Relaxed point defects in TiV2O7 (C2)

Each is one defect in a periodic cell, named by the atoms that it adds and removes. Nearby atoms may have rearranged, and its site needn't be the most stable one. Unless it was free, the lattice is the bulk crystal's, which may come from another functional.

One interstitial He atom (HeO42Ti6V12), relaxed in r2SCAN with the lattice free:
61
Lattice="-1.1626 7.9518 4.6695 -8.3889 0.0008 4.6457 -11.8749 0.0017 18.6531" pbc="T T T"
O -5.381 0.179 3.347
O -1.832 4.153 3.375
O -2.943 2.955 5.529
O -7.742 1.439 5.849
O -4.141 5.406 5.875
O -4.192 0.174 5.993
V -3.828 3.923 6.598
O -5.388 3.186 7.007
V -6.942 3.954 7.392
V -3.318 7.897 7.431
O -6.575 0.114 8.004
O -10.225 1.426 8.14
O -6.605 5.423 8.14
O -7.879 3.002 8.426
O -4.198 6.929 8.504
He -5.941 1.989 9.332
Ti -9.588 2.879 9.323
Ti -5.952 6.859 9.338
O -7.717 6.932 10.153
O -8.9 1.434 10.505
O -8.955 4.134 10.638
V -8.604 7.892 11.226
O -10.16 7.151 11.64
V -8.075 3.9 12.076
O -11.334 4.138 12.685
O -11.398 1.433 12.82
O -7.761 5.376 12.811
O -8.963 2.932 13.142
Ti -10.707 2.881 13.997
O -8.874 6.931 14.838
O -12.41 3.005 14.9
O -10.071 1.422 15.181
O -13.694 5.419 15.182
O -13.721 0.105 15.321
O -10.061 4.154 15.296
V -13.355 3.952 15.93
V -9.755 7.903 15.905
O -14.903 3.17 16.31
O -11.312 7.169 16.33
V -12.869 7.906 16.753
O -16.1 0.156 17.325
O -12.514 4.181 17.387
O -12.542 1.441 17.467
O -13.758 6.933 17.815
Ti -11.89 2.873 18.665
Ti -15.508 6.814 18.652
O -13.627 2.931 19.527
O -14.883 5.36 19.826
O -14.907 0.169 19.975
V -14.544 3.893 20.574
O -16.084 3.127 20.996
O -12.454 7.149 21.021
V -17.619 3.913 21.403
V -14.009 7.89 21.435
O -17.281 5.388 22.14
O -18.539 2.956 22.449
O -14.892 6.935 22.514
Ti -16.663 6.848 23.321
O -18.413 6.932 24.157
O -19.664 4.182 24.591
V -19.296 7.899 25.23
